Relaxed structures: R-3c AlF3(01-12) on R-3c Al2O3(01-12)

1 cell of AlF3(01-12) on 1 of Al2O3(01-12), with [2-1-10] along [2-1-10]; the film is strained by +2.4% and −1.0% in the plane and −0.1% along its normal. The learned potential PET-MAD placed the film on the substrate, for up to three pairs of terminations. DFT then relaxed up to 6 Å on each side of the interface, with the rest of the substrate held and the rest of the film rigid, and the same atoms of each slab alone.

The interface (32 Al, 36 F and 30 O atoms), relaxed in r2SCAN+rVV10:
98
Lattice="4.7491 0 0 0 5.1145 0 0 0 51.2" pbc="T T F"
O 3.141 1.017 6.797
O 3.983 3.575 6.798
Al 4.614 0.123 7.205
Al 2.51 2.68 7.205
O 0.93 1.597 7.711
O 1.445 4.154 7.711
Al 2.357 0.474 8.486
Al 0.019 3.032 8.487
O 3.11 2.291 8.936
O 4.014 4.849 8.936
O 1.638 0.562 10.212
O 0.736 3.118 10.213
Al 2.376 2.348 10.598
Al 4.748 4.905 10.599
O 3.829 1.233 11.306
O 3.295 3.791 11.306
Al 2.375 0.119 12.014
Al 0 2.676 12.014
O 1.647 1.909 12.369
O 0.727 4.466 12.369
O 3.102 0.206 13.715
O 4.022 2.763 13.715
Al 2.375 1.996 14.07
Al 0 4.553 14.07
O 0.92 0.881 14.778
O 1.454 3.438 14.778
Al 0 2.323 15.486
Al 2.375 4.881 15.486
O 3.102 1.556 15.841
O 4.022 4.114 15.841
O 0.727 2.411 17.187
O 1.647 4.968 17.187
Al 2.375 1.643 17.542
Al 0 4.201 17.542
O 3.826 0.526 18.244
O 3.297 3.084 18.268
Al 4.738 1.972 18.97
Al 2.391 4.529 18.977
O 1.633 1.193 19.289
O 0.74 3.768 19.345
O 4.022 1.982 20.652
O 3.152 4.683 20.698
Al 2.339 1.331 20.943
Al 0.088 3.87 21.096
O 1.516 2.729 21.698
O 1.037 0.239 21.849
Al 4.707 1.676 22.455
Al 2.558 4.218 22.465
O 4.071 3.334 22.676
O 3.346 0.721 23.27
F 1.706 3.741 23.879
F 0.306 1.863 24.826
Al 3.558 0.788 25.199
F 4.5 4.381 25.187
Al 1.216 3.405 25.483
F 2.647 2.299 25.611
F 2.15 4.942 25.833
F 4.107 0.817 27.029
F 0.75 3.179 27.136
F 2.692 4.247 28.447
F 2.243 1.692 28.483
Al 3.665 0.637 28.773
Al 1.288 3.176 28.848
F 0.326 4.68 29.122
F 4.622 2.117 29.199
F 3.204 0.536 30.544
F 1.798 3.091 30.542
F 0.358 1.483 31.921
F 4.636 4.04 31.921
Al 3.688 0.429 32.27
Al 1.311 2.986 32.269
F 2.73 1.927 32.614
F 2.266 4.489 32.614
F 4.173 0.332 33.997
F 0.829 2.89 33.999
F 2.262 1.281 35.376
F 2.733 3.838 35.376
Al 3.685 0.227 35.724
Al 1.313 2.784 35.725
F 4.641 1.729 36.069
F 0.356 4.282 36.069
F 3.204 0.131 37.454
F 1.798 2.687 37.452
F 0.358 1.078 38.831
F 4.636 3.636 38.831
Al 1.313 2.58 39.148
Al 3.693 0.02 39.226
F 2.722 1.519 39.546
F 2.268 4.069 39.545
F 0.758 2.483 40.845
F 4.158 5.047 40.985
F 2.728 3.453 42.328
F 2.363 1.019 42.359
Al 1.304 2.422 42.49
Al 3.717 4.961 42.832
F 0.409 3.833 43.045
F 0.055 1.331 43.089
F 3.182 4.855 44.41

The strained slab of R-3c AlF3(01-12) alone (12 Al and 36 F atoms), relaxed in r2SCAN+rVV10:
48
Lattice="4.7491 0 0 0 5.1145 0 0 0 34.56" pbc="T T F"
F 1.837 3.428 6.889
F 0.209 1.876 8.203
F 4.627 4.491 8.238
Al 1.305 3.349 8.462
Al 3.718 0.777 8.789
F 2.652 2.172 8.944
F 2.304 4.851 8.954
F 0.857 3.268 10.298
F 4.263 0.709 10.434
F 2.307 1.688 11.735
F 2.741 4.252 11.738
Al 3.708 0.618 12.132
Al 1.327 3.178 12.051
F 4.673 2.114 12.447
F 0.366 4.656 12.457
F 3.203 0.526 13.826
F 1.798 3.082 13.824
F 0.358 1.473 15.203
F 4.636 4.031 15.203
Al 3.687 0.419 15.552
Al 1.31 2.977 15.551
F 2.73 1.918 15.896
F 2.266 4.479 15.896
F 4.173 0.322 17.279
F 0.829 2.881 17.281
F 2.262 1.271 18.658
F 2.733 3.828 18.658
Al 3.685 0.217 19.006
Al 1.313 2.774 19.007
F 4.64 1.72 19.351
F 0.356 4.273 19.352
F 3.203 0.121 20.736
F 1.798 2.677 20.734
F 0.358 1.068 22.113
F 4.636 3.626 22.113
Al 1.312 2.571 22.43
Al 3.693 0.011 22.508
F 2.721 1.509 22.828
F 2.268 4.06 22.827
F 0.758 2.474 24.127
F 4.158 5.037 24.267
F 2.363 1.009 25.641
F 2.728 3.443 25.61
Al 1.303 2.413 25.773
Al 3.717 4.952 26.114
F 0.409 3.824 26.327
F 0.054 1.322 26.372
F 3.182 4.846 27.693
